Relaxed structures from a DFT study of the coincidence interface of IrAl(110) with Ta-terminated WC-type TaN(0001)

They can include metastable forms and reference structures, such as a clean host or a free molecule. Learned potentials proposed many of the starting structures, and made any amorphous part.

A slab (Al35Ir35N48Ta64), relaxed in r2SCAN with the first 32 atoms held:
182
Lattice="8.9807 4.2335 0 -8.9807 8.4671 0 0 0 30.3029" pbc="T T F"
N 0 0 22.861
N 4.49 2.117 22.861
N 1.684 2.381 22.861
N -1.123 2.646 22.861
N 6.174 4.498 22.861
N 3.368 4.763 22.861
N 0.561 5.027 22.861
N -2.245 5.292 22.861
N -5.052 5.557 22.861
N 5.052 7.144 22.861
N 2.245 7.409 22.861
N -0.561 7.673 22.861
N -3.368 7.938 22.861
N -6.174 8.202 22.861
N 1.123 10.055 22.861
N -1.684 10.319 22.861
Ta 2.994 1.411 24.303
Ta 0.187 1.676 24.303
Ta 7.484 3.528 24.303
Ta 4.677 3.793 24.303
Ta 1.871 4.057 24.303
Ta -0.935 4.322 24.303
Ta -3.742 4.586 24.303
Ta 6.361 6.174 24.303
Ta 3.555 6.439 24.303
Ta 0.748 6.703 24.303
Ta -2.058 6.968 24.303
Ta -4.865 7.232 24.303
Ta -7.671 7.497 24.303
Ta 2.432 9.084 24.303
Ta -0.374 9.349 24.303
Ta -3.181 9.614 24.303
Al -0.14 1.52 6.799
Al 2.85 1.514 6.789
Al -0.137 5.746 6.81
Al 2.847 5.748 6.814
Al -3.142 5.751 6.8
Al 5.843 5.751 6.799
Al -3.128 9.98 6.78
Al -0.138 9.979 6.792
Al 2.84 9.983 6.801
Ir -1.64 3.637 6.991
Ir 1.36 3.631 6.995
Ir 4.35 3.633 6.978
Ir 7.352 3.631 6.978
Ir -7.635 7.86 6.989
Ir -4.643 7.867 6.959
Ir -1.632 7.866 6.966
Ir 1.353 7.865 7
Ir 4.338 7.869 6.995
Al -3.148 3.637 8.981
Al -0.136 3.635 8.991
Al 2.874 3.63 8.992
Al 5.863 3.63 8.958
Ir 7.341 5.755 9.048
Al -6.133 7.868 8.973
Al -3.14 7.862 8.954
Al -0.153 7.856 8.982
Al 2.84 7.864 8.999
Ir -4.613 9.968 9.032
Al -0.149 12.102 8.994
Ir 1.364 1.513 9.051
Ir 1.35 5.744 9.086
Ir -4.647 5.758 9.062
Ir -1.653 5.755 9.062
Ir 4.349 5.751 9.065
Ir -1.629 9.963 9.056
Ir 1.344 9.981 9.089
Al -0.157 1.53 11.139
Al 2.91 1.543 11.112
Ir -1.66 3.606 11.112
Ir 1.385 3.612 11.112
Ir 4.412 3.631 11.097
Ir 7.346 3.645 11.108
Ir -1.665 7.848 11.142
Ir 1.3 7.848 11.145
Ir -7.612 7.902 11.132
Ir -4.623 7.871 11.113
Ir 4.321 7.85 11.136
Al -3.102 10.002 11.149
Al -3.173 5.717 11.166
Al -0.186 5.71 11.173
Al 2.874 5.746 11.183
Al 5.848 5.728 11.165
Al -0.164 10.003 11.181
Al 2.821 9.973 11.166
Al -3.159 3.265 13.18
Al -0.143 3.46 13.157
Al 3.162 3.872 13.188
Al 2.773 7.799 13.179
Al -6.098 7.928 13.205
Al -3.165 7.888 13.231
Al -0.247 7.872 13.24
Al -0.223 12.394 13.198
Ir 1.522 1.605 13.282
Ir 1.273 5.647 13.271
Ir -4.727 5.737 13.325
Ir -4.539 10.068 13.297
Ir 1.291 10.081 13.334
Ir -1.782 5.608 13.356
Ir -1.67 10.214 13.368
Ir 6.013 4.502 13.509
Ta 3.552 6.379 15.531
Ta 0.121 1.651 15.56
Ta 4.64 3.719 15.582
Ta 1.845 4.01 15.575
Ta -0.961 4.317 15.596
Ta -3.722 4.574 15.567
Ta 6.337 6.125 15.577
Ta 0.796 6.731 15.603
Ta -1.989 7.002 15.64
Ta -4.806 7.264 15.612
Ta -7.673 7.533 15.572
Ta 2.479 9.099 15.591
Ta -0.327 9.348 15.608
Ta -3.159 9.57 15.597
Ta -6.009 9.829 15.577
Ta -1.512 11.971 15.602
N 1.651 2.361 17.04
N 3.347 4.733 17.042
N 5.048 7.138 17.044
N -1.139 2.652 17.063
N 8.963 4.235 17.072
N 6.153 4.486 17.057
N 0.559 5.036 17.05
N -2.242 5.308 17.065
N -5.028 5.577 17.052
N 2.275 7.408 17.054
N -0.539 7.695 17.1
N -3.349 7.945 17.103
N -6.174 8.211 17.073
N 1.146 10.074 17.053
N -1.675 10.319 17.068
N -4.499 10.561 17.065
Ta 0.178 1.669 18.496
Ta 4.67 3.779 18.496
Ta 1.865 4.048 18.49
Ta -0.935 4.317 18.5
Ta -3.737 4.58 18.495
Ta 6.356 6.167 18.497
Ta 3.56 6.429 18.482
Ta 0.761 6.7 18.506
Ta -2.047 6.966 18.52
Ta -4.857 7.23 18.508
Ta -7.668 7.495 18.496
Ta 2.446 9.082 18.499
Ta -0.361 9.349 18.511
Ta -3.176 9.607 18.51
Ta -5.992 9.871 18.499
Ta -1.498 11.988 18.502
N 4.487 2.115 19.959
N 1.679 2.38 19.954
N -1.127 2.645 19.957
N 8.98 4.232 19.958
N 6.17 4.496 19.955
N 3.364 4.761 19.951
N 0.561 5.026 19.956
N -2.245 5.289 19.962
N -5.047 5.556 19.958
N 5.048 7.141 19.953
N 2.253 7.407 19.955
N -0.553 7.674 19.967
N -3.366 7.938 19.968
N -6.175 8.202 19.961
N 1.13 10.057 19.96
N -1.682 10.319 19.965
Ta 0.188 1.669 21.413
Ta 4.678 3.786 21.412
Ta 1.873 4.05 21.411
Ta -0.933 4.314 21.414
Ta -3.739 4.578 21.413
Ta 6.362 6.166 21.412
Ta 3.558 6.431 21.411
Ta 0.754 6.696 21.416
Ta -2.053 6.96 21.42
Ta -4.861 7.226 21.417
Ta -7.668 7.491 21.415
Ta 2.438 9.078 21.414
Ta -0.369 9.343 21.417
Ta -3.178 9.608 21.417
Ta -5.986 9.872 21.413
Ta -1.495 11.989 21.415

A slab (Al37Ir37N48Ta64), relaxed in r2SCAN with the first 32 atoms held:
186
Lattice="8.9807 4.2335 0 -8.9807 8.4671 0 0 0 30.3029" pbc="T T F"
N 0 0 22.861
N 4.49 2.117 22.861
N 1.684 2.381 22.861
N -1.123 2.646 22.861
N 6.174 4.498 22.861
N 3.368 4.763 22.861
N 0.561 5.027 22.861
N -2.245 5.292 22.861
N -5.052 5.557 22.861
N 5.052 7.144 22.861
N 2.245 7.409 22.861
N -0.561 7.673 22.861
N -3.368 7.938 22.861
N -6.174 8.202 22.861
N 1.123 10.055 22.861
N -1.684 10.319 22.861
Ta 2.994 1.411 24.303
Ta 0.187 1.676 24.303
Ta 7.484 3.528 24.303
Ta 4.677 3.793 24.303
Ta 1.871 4.057 24.303
Ta -0.935 4.322 24.303
Ta -3.742 4.586 24.303
Ta 6.361 6.174 24.303
Ta 3.555 6.439 24.303
Ta 0.748 6.703 24.303
Ta -2.058 6.968 24.303
Ta -4.865 7.232 24.303
Ta -7.671 7.497 24.303
Ta 2.432 9.084 24.303
Ta -0.374 9.349 24.303
Ta -3.181 9.614 24.303
Al -2.056 2.712 6.547
Al 3.953 2.728 6.541
Al -5.013 6.946 6.532
Al -2.038 6.951 6.539
Al -2.04 11.191 6.543
Al 0.995 11.189 6.493
Al 0.969 2.721 6.566
Al 0.964 6.944 6.551
Al 3.952 6.945 6.571
Ir -0.539 0.609 6.748
Ir -6.495 9.074 6.733
Ir -3.527 9.075 6.737
Ir -0.522 9.059 6.725
Ir -3.536 4.821 6.757
Ir -0.556 4.831 6.751
Ir 2.461 4.833 6.783
Ir 5.437 4.841 6.778
Ir 2.469 9.056 6.75
Al 1.005 0.622 8.697
Al 0.915 4.836 8.729
Al -5.01 9.069 8.747
Al -2.015 9.068 8.71
Al 0.974 9.058 8.737
Ir -0.469 11.181 8.741
Ir -0.579 2.73 8.824
Ir 5.436 2.725 8.827
Al -5.03 4.832 8.755
Al -2.056 4.84 8.761
Al 3.959 4.842 8.807
Al 6.931 4.838 8.758
Ir -3.524 6.939 8.799
Ir 2.445 6.947 8.849
Ir -6.502 6.956 8.806
Ir -0.543 6.952 8.824
Ir 2.469 2.725 8.854
Ir 5.438 6.954 8.873
Al -1.896 11.211 10.69
Ir -0.459 0.602 10.814
Al 0.861 2.733 10.832
Ir -3.474 9.027 10.838
Ir 2.331 4.834 10.87
Ir -3.562 4.869 10.927
Ir -0.603 4.867 10.94
Al -5.004 6.972 10.882
Al -2.04 6.963 10.9
Al 0.933 6.979 10.918
Al 3.904 6.961 10.936
Ir -6.506 9.087 10.913
Ir -0.505 9.074 10.891
Ir 2.461 9.088 10.906
Al 1.025 11.189 10.878
Al -2.069 2.728 10.978
Al 3.956 2.727 11.022
Ir 5.447 4.862 10.984
Ir -2.995 10.958 12.749
Ir 1.921 2.78 13.028
Al 7.539 4.819 12.966
Al 3.359 5.003 12.988
Al -4.895 8.976 12.959
Al -5.063 4.914 13.099
Al -2.156 4.931 13.102
Al 0.741 4.942 13.148
Ir -6.391 6.957 13.094
Ir -3.49 6.982 13.127
Ir -0.556 7.001 13.136
Ir 5.285 7.149 13.107
Al -7.829 8.962 13.118
Al -1.879 8.961 13.13
Al 0.996 9.124 13.082
Ir -0.277 11.146 13.063
Ir -0.793 2.91 13.236
Ir 2.329 7.122 13.156
Al 4.018 2.757 13.841
Ir 5.473 4.72 13.87
Ta 0.21 1.687 15.545
Ta 3.605 6.45 15.544
Ta 0.791 6.673 15.543
Ta -2.066 6.922 15.521
Ta -4.92 7.14 15.505
Ta -7.755 7.385 15.515
Ta 2.432 9.063 15.546
Ta -0.415 9.334 15.539
Ta -3.285 9.609 15.509
Ta -1.541 11.944 15.548
Ta 1.921 4.042 15.587
Ta -0.867 4.371 15.572
Ta -3.692 4.612 15.56
Ta 6.457 6.269 15.599
Ta -6.062 9.796 15.624
Ta 4.674 3.787 15.962
N -2.226 5.308 17.047
N -5.05 5.552 17.029
N 2.268 7.405 17.025
N -0.559 7.66 17.003
N -3.382 7.926 16.989
N -6.202 8.161 17.027
N 1.104 10.036 17.026
N -1.712 10.312 17.031
N -0.015 12.688 17.013
N 1.685 2.395 17.077
N -1.082 2.674 17.072
N 6.21 4.53 17.146
N 0.594 5.037 17.059
N 5.084 7.167 17.052
N -4.51 10.529 17.138
N 3.358 4.804 17.172
Ta 0.193 1.668 18.491
Ta 1.872 4.058 18.526
Ta -0.922 4.329 18.497
Ta -3.732 4.592 18.486
Ta 6.379 6.186 18.518
Ta 3.565 6.453 18.51
Ta 0.756 6.704 18.482
Ta -2.055 6.965 18.469
Ta -4.867 7.219 18.47
Ta -7.678 7.479 18.474
Ta 2.432 9.08 18.475
Ta -0.379 9.335 18.469
Ta -3.181 9.588 18.493
Ta -5.995 9.853 18.518
Ta -1.49 11.983 18.504
Ta 4.683 3.784 18.614
N -2.241 5.297 19.949
N -5.053 5.556 19.943
N -0.561 7.672 19.942
N -3.369 7.929 19.942
N -6.179 8.188 19.947
N 1.12 10.048 19.939
N -1.684 10.309 19.949
N 1.681 2.376 19.965
N -1.113 2.652 19.96
N 6.192 4.506 19.985
N 3.359 4.778 19.993
N 0.563 5.034 19.962
N 5.056 7.155 19.962
N 2.246 7.415 19.952
N -4.493 10.561 19.98
N 0.002 12.694 19.951
Ta 0.19 1.667 21.414
Ta 4.682 3.785 21.439
Ta 1.871 4.051 21.424
Ta -0.932 4.319 21.413
Ta -3.739 4.584 21.41
Ta 6.367 6.172 21.421
Ta 3.558 6.439 21.42
Ta 0.75 6.7 21.409
Ta -2.055 6.961 21.404
Ta -4.862 7.223 21.405
Ta -7.669 7.486 21.406
Ta 2.434 9.08 21.406
Ta -0.371 9.34 21.405
Ta -3.176 9.6 21.415
Ta -5.987 9.865 21.421
Ta -1.49 11.985 21.418

A slab (Al36Ir36N48Ta64), relaxed in r2SCAN with the first 32 atoms held:
184
Lattice="8.9807 4.2335 0 -8.9807 8.4671 0 0 0 30.3029" pbc="T T F"
N 0 0 22.861
N 4.49 2.117 22.861
N 1.684 2.381 22.861
N -1.123 2.646 22.861
N 6.174 4.498 22.861
N 3.368 4.763 22.861
N 0.561 5.027 22.861
N -2.245 5.292 22.861
N -5.052 5.557 22.861
N 5.052 7.144 22.861
N 2.245 7.409 22.861
N -0.561 7.673 22.861
N -3.368 7.938 22.861
N -6.174 8.202 22.861
N 1.123 10.055 22.861
N -1.684 10.319 22.861
Ta 2.994 1.411 24.303
Ta 0.187 1.676 24.303
Ta 7.484 3.528 24.303
Ta 4.677 3.793 24.303
Ta 1.871 4.057 24.303
Ta -0.935 4.322 24.303
Ta -3.742 4.586 24.303
Ta 6.361 6.174 24.303
Ta 3.555 6.439 24.303
Ta 0.748 6.703 24.303
Ta -2.058 6.968 24.303
Ta -4.865 7.232 24.303
Ta -7.671 7.497 24.303
Ta 2.432 9.084 24.303
Ta -0.374 9.349 24.303
Ta -3.181 9.614 24.303
Al -2.211 2.582 6.738
Al 0.782 2.584 6.748
Al 3.774 2.587 6.749
Al -5.203 6.823 6.714
Al -2.206 6.82 6.708
Al 0.789 6.816 6.713
Al 3.781 6.814 6.725
Al -2.215 11.056 6.74
Al 0.78 11.057 6.726
Ir -3.702 4.698 6.915
Ir -0.711 4.696 6.926
Ir 2.281 4.697 6.94
Ir 5.27 4.7 6.95
Ir 8.261 4.705 6.947
Ir -6.705 8.941 6.938
Ir -3.708 8.943 6.925
Ir -0.71 8.939 6.913
Ir 2.286 8.934 6.909
Al 0.778 0.473 8.935
Al -2.211 4.701 8.91
Al 0.778 4.697 8.926
Al 3.769 4.697 8.94
Al 6.762 4.7 8.944
Al -5.202 8.944 8.921
Al -2.2 8.942 8.904
Al 0.795 8.939 8.894
Al 3.783 8.937 8.899
Ir -0.722 2.585 9.032
Ir 2.273 2.587 9.041
Ir 5.269 2.588 9.037
Ir -6.697 6.827 8.989
Ir -3.698 6.825 8.976
Ir -0.703 6.817 8.979
Ir 2.286 6.813 8.997
Ir 5.271 6.814 9.018
Ir -0.715 11.058 9.014
Al -5.181 6.826 11.038
Al -2.188 6.826 11.036
Ir -0.685 8.929 11.036
Ir 2.3 8.942 11.037
Al -2.231 2.586 11.103
Al 0.755 2.58 11.12
Al 3.757 2.58 11.132
Ir -3.701 4.719 11.053
Ir -0.723 4.716 11.077
Ir 2.26 4.705 11.102
Ir 5.25 4.698 11.116
Ir 8.249 4.702 11.104
Al 0.794 6.826 11.054
Al 3.772 6.825 11.08
Ir -6.704 8.936 11.084
Ir -3.687 8.932 11.059
Al -2.213 11.052 11.111
Al 0.797 11.057 11.068
Al -5.153 8.904 13.144
Al -2.114 8.932 13.137
Al 0.774 0.439 13.19
Al -2.236 4.737 13.197
Al 0.723 4.731 13.203
Al 3.703 4.721 13.211
Al 6.715 4.696 13.207
Ir -6.616 6.824 13.173
Ir -3.628 6.855 13.198
Ir -0.676 6.862 13.222
Ir 2.266 6.874 13.233
Al 0.862 8.966 13.173
Al 3.804 8.976 13.192
Ir -0.671 11.02 13.199
Ir 5.232 2.538 13.287
Ir -0.806 2.62 13.281
Ir 2.179 2.58 13.299
Ir 5.215 6.878 13.254
Ta -4.952 7.139 15.55
Ta 2.985 1.412 15.588
Ta 0.232 1.69 15.597
Ta 4.761 3.815 15.627
Ta 1.962 4.092 15.619
Ta -0.876 4.35 15.6
Ta -3.733 4.588 15.593
Ta 6.426 6.179 15.588
Ta 3.607 6.418 15.574
Ta 0.758 6.652 15.564
Ta -2.106 6.888 15.552
Ta -7.734 7.426 15.58
Ta 2.395 9.051 15.584
Ta -0.432 9.291 15.586
Ta -3.231 9.577 15.583
Ta -1.471 11.977 15.603
N 5.073 7.15 17.05
N 2.248 7.393 17.041
N -0.581 7.645 17.033
N -3.4 7.915 17.024
N -6.199 8.192 17.041
N 0 0.008 17.075
N 4.493 2.127 17.063
N 1.706 2.406 17.066
N -1.095 2.667 17.061
N 6.198 4.518 17.091
N 3.403 4.781 17.089
N 0.587 5.039 17.079
N -2.242 5.296 17.067
N -5.074 5.548 17.058
N 1.088 10.034 17.055
N -1.708 10.306 17.056
Ta 0.196 1.675 18.506
Ta 4.689 3.791 18.517
Ta 1.886 4.058 18.513
Ta -0.925 4.322 18.503
Ta -3.741 4.582 18.495
Ta 6.374 6.177 18.506
Ta 3.565 6.438 18.502
Ta 0.752 6.697 18.496
Ta -2.064 6.958 18.49
Ta -4.874 7.221 18.489
Ta -7.676 7.487 18.499
Ta 2.426 9.073 18.492
Ta -0.384 9.334 18.493
Ta -3.187 9.601 18.495
Ta -5.985 9.871 18.5
Ta -1.494 11.989 18.509
N 1.688 2.381 19.962
N -1.117 2.649 19.962
N 6.18 4.5 19.966
N 3.374 4.766 19.967
N 0.565 5.029 19.962
N -2.246 5.291 19.956
N -5.055 5.553 19.952
N 5.056 7.147 19.96
N 2.245 7.408 19.956
N -0.565 7.669 19.952
N -3.374 7.933 19.951
N -6.178 8.198 19.953
N -8.98 8.465 19.96
N 1.118 10.049 19.953
N -1.688 10.314 19.956
N -4.491 10.58 19.96
Ta 0.192 1.669 21.416
Ta 4.682 3.785 21.419
Ta 1.875 4.051 21.418
Ta -0.932 4.316 21.416
Ta -3.74 4.58 21.413
Ta 6.366 6.169 21.417
Ta 3.559 6.434 21.415
Ta 0.751 6.697 21.413
Ta -2.057 6.961 21.411
Ta -4.864 7.224 21.411
Ta -7.669 7.488 21.414
Ta 2.433 9.077 21.412
Ta -0.373 9.34 21.412
Ta -3.179 9.604 21.413
Ta -5.984 9.87 21.415
Ta -1.493 11.987 21.417

A periodic cell (Al54Ir54N48Ta64), relaxed in r2SCAN with the first 50 atoms held:
220
Lattice="8.9807 4.2335 0 -8.9807 8.4671 0 -0.5475 1.3397 24.128" pbc="T T T"
Ir -0.781 4.679 1.147
Al -2.178 2.548 1.231
Ir -3.8 4.729 1.157
Ir 2.305 4.663 1.222
Al 0.721 6.828 1.197
Al 3.76 6.801 1.207
Al -5.242 6.853 1.214
Al -2.272 6.851 1.196
Ir -6.637 8.971 1.241
Ir -3.69 8.994 1.226
Ir -0.743 9.007 1.211
Ir 2.211 8.989 1.182
Al -2.155 11.092 1.236
Al 0.787 11.089 1.225
Al 0.869 2.566 1.265
Al 3.873 2.607 1.253
Ir 5.349 4.683 1.284
Ir 8.356 4.711 1.272
N 1.943 2.751 21.531
N -0.867 3.027 21.529
N 6.431 4.882 21.505
N 3.621 5.139 21.498
N 0.834 5.423 21.485
N -1.95 5.707 21.475
N -4.744 5.977 21.484
N 5.324 7.54 21.5
N 2.542 7.819 21.473
N -0.244 8.087 21.465
N -3.048 8.346 21.471
N -5.87 8.606 21.487
N 1.433 10.465 21.503
N -1.383 10.711 21.517
N -4.211 10.957 21.526
N 0.279 13.097 21.501
Ta 1.089 7.094 22.939
Ta -1.684 7.385 22.919
Ta -4.498 7.653 22.939
Ta 0.398 1.987 23.015
Ta 4.907 4.146 22.98
Ta 2.093 4.402 22.962
Ta -0.686 4.708 22.956
Ta -3.432 4.993 22.952
Ta 6.559 6.486 23.001
Ta 3.816 6.78 22.969
Ta -7.346 7.911 22.964
Ta 2.78 9.493 22.959
Ta -0.026 9.739 22.978
Ta -2.857 9.975 22.993
Ta -5.717 10.211 23.003
Ta -1.227 12.38 22.975
Al -2.228 4.694 3.272
Al 0.777 4.697 3.278
Al 3.791 4.702 3.327
Ir -0.727 6.818 3.341
Ir 2.268 6.818 3.341
Al -2.2 8.945 3.349
Al 0.777 8.94 3.321
Al 3.76 8.932 3.294
Ir -0.697 2.58 3.379
Ir 2.31 2.575 3.408
Al 6.799 4.705 3.368
Ir -6.694 6.836 3.396
Ir -3.712 6.83 3.365
Ir 5.274 6.819 3.359
Al -8.167 8.941 3.381
Al -5.178 8.945 3.371
Ir -3.677 11.05 3.43
Ir -0.694 11.064 3.425
Ir -3.702 4.704 5.448
Ir -0.708 4.702 5.445
Al 0.786 6.816 5.442
Al 3.781 6.818 5.446
Al -2.202 2.587 5.46
Al 0.796 2.587 5.48
Al 3.793 2.586 5.502
Ir 2.286 4.702 5.462
Ir 5.283 4.704 5.49
Ir 8.279 4.706 5.51
Al -5.199 6.819 5.48
Al -2.208 6.817 5.456
Ir -6.688 8.936 5.514
Ir -3.695 8.932 5.504
Ir -0.704 8.932 5.483
Ir 2.286 8.936 5.462
Al -2.196 11.053 5.51
Al 0.792 11.054 5.502
Ir -0.704 2.581 7.585
Ir 2.286 2.585 7.605
Al -2.195 4.702 7.557
Al 0.792 4.703 7.566
Al 3.782 4.702 7.587
Al 6.773 4.7 7.611
Ir -6.695 6.818 7.607
Ir -3.698 6.82 7.578
Ir -0.702 6.822 7.557
Ir 2.293 6.82 7.553
Ir 5.286 6.815 7.563
Al -8.195 8.932 7.625
Al -5.2 8.934 7.622
Al -2.203 8.936 7.607
Al 0.796 8.937 7.587
Al 3.794 8.936 7.566
Ir -3.702 11.053 7.619
Ir -0.709 11.051 7.623
Ir -3.676 4.697 9.638
Ir -0.693 4.712 9.642
Al -2.198 2.594 9.719
Al 0.778 2.589 9.746
Ir 2.288 4.718 9.67
Ir 5.269 4.713 9.702
Ir 8.254 4.701 9.726
Al -5.191 6.817 9.743
Al -2.182 6.82 9.701
Al 0.815 6.823 9.686
Al 3.804 6.827 9.696
Ir -6.713 8.934 9.727
Ir -3.708 8.934 9.709
Ir -0.698 8.929 9.69
Ir 2.31 8.924 9.661
Al 3.761 2.581 9.772
Al -2.228 11.043 9.793
Al 0.776 11.046 9.791
Al -2.15 4.739 11.832
Al 0.791 4.736 11.844
Ir -3.633 6.796 11.784
Ir -0.624 6.824 11.793
Ir 2.348 6.851 11.825
Ir 5.294 6.874 11.842
Al -2.181 8.897 11.838
Al 0.867 8.912 11.802
Al 3.876 8.953 11.811
Ir 2.213 2.638 11.885
Ir -0.74 2.655 11.857
Al 3.742 4.734 11.855
Al 6.709 4.733 11.872
Ir -6.681 6.777 11.851
Al -8.262 8.946 11.871
Al -5.224 8.918 11.861
Ir -0.786 11.031 11.921
Ir -3.799 11.08 11.908
Ta 0.534 2.066 14.22
Ta 2.193 4.469 14.235
Ta -0.669 4.703 14.223
Ta -3.514 4.937 14.216
Ta 6.682 6.533 14.207
Ta 3.821 6.768 14.194
Ta 0.957 7.012 14.179
Ta -1.858 7.278 14.193
Ta -4.597 7.577 14.225
Ta 2.656 9.429 14.231
Ta -0.12 9.739 14.235
Ta -2.867 10.023 14.242
Ta -5.638 10.288 14.236
Ta 5.042 4.214 14.258
Ta -7.325 7.892 14.256
Ta -1.121 12.415 14.277
N 1.993 2.791 15.695
N -0.825 3.036 15.683
N 6.493 4.907 15.727
N 3.669 5.164 15.712
N 0.837 5.42 15.697
N -1.989 5.672 15.692
N -4.797 5.933 15.695
N 5.328 7.514 15.673
N 2.504 7.777 15.664
N -0.304 8.055 15.663
N -3.092 8.337 15.692
N -5.873 8.616 15.72
N -8.662 8.884 15.731
N 1.399 10.453 15.706
N -1.385 10.737 15.717
N -4.182 11.006 15.711
Ta 2.159 4.449 17.141
Ta -0.655 4.708 17.131
Ta -3.465 4.968 17.127
Ta 6.652 6.565 17.143
Ta 3.838 6.824 17.131
Ta 1.026 7.088 17.122
Ta -1.779 7.354 17.125
Ta -4.579 7.622 17.139
Ta 2.711 9.468 17.134
Ta -0.089 9.738 17.141
Ta -2.889 10.008 17.148
Ta 0.482 2.073 17.15
Ta 4.973 4.188 17.156
Ta -7.377 7.892 17.156
Ta -5.692 10.277 17.152
Ta -1.198 12.393 17.165
N 1.969 2.777 18.609
N -0.841 3.039 18.603
N 6.46 4.894 18.615
N 3.65 5.155 18.604
N 0.841 5.418 18.59
N -1.964 5.683 18.583
N -4.767 5.95 18.586
N 5.332 7.535 18.594
N 2.528 7.801 18.584
N -0.275 8.069 18.58
N -3.079 8.335 18.587
N -5.884 8.601 18.602
N -8.691 8.866 18.614
N 1.41 10.452 18.596
N -1.395 10.717 18.605
N -4.202 10.981 18.61
Ta -0.654 4.708 20.048
Ta -3.454 4.977 20.043
Ta 3.837 6.827 20.048
Ta 1.039 7.095 20.034
Ta -1.761 7.363 20.03
Ta -4.567 7.628 20.044
Ta 2.726 9.48 20.045
Ta 0.466 2.064 20.07
Ta 4.956 4.177 20.069
Ta 2.148 4.44 20.058
Ta 6.639 6.561 20.063
Ta -7.378 7.892 20.062
Ta -0.077 9.746 20.052
Ta -2.887 10.007 20.06
Ta -5.7 10.268 20.067
Ta -1.212 12.385 20.071
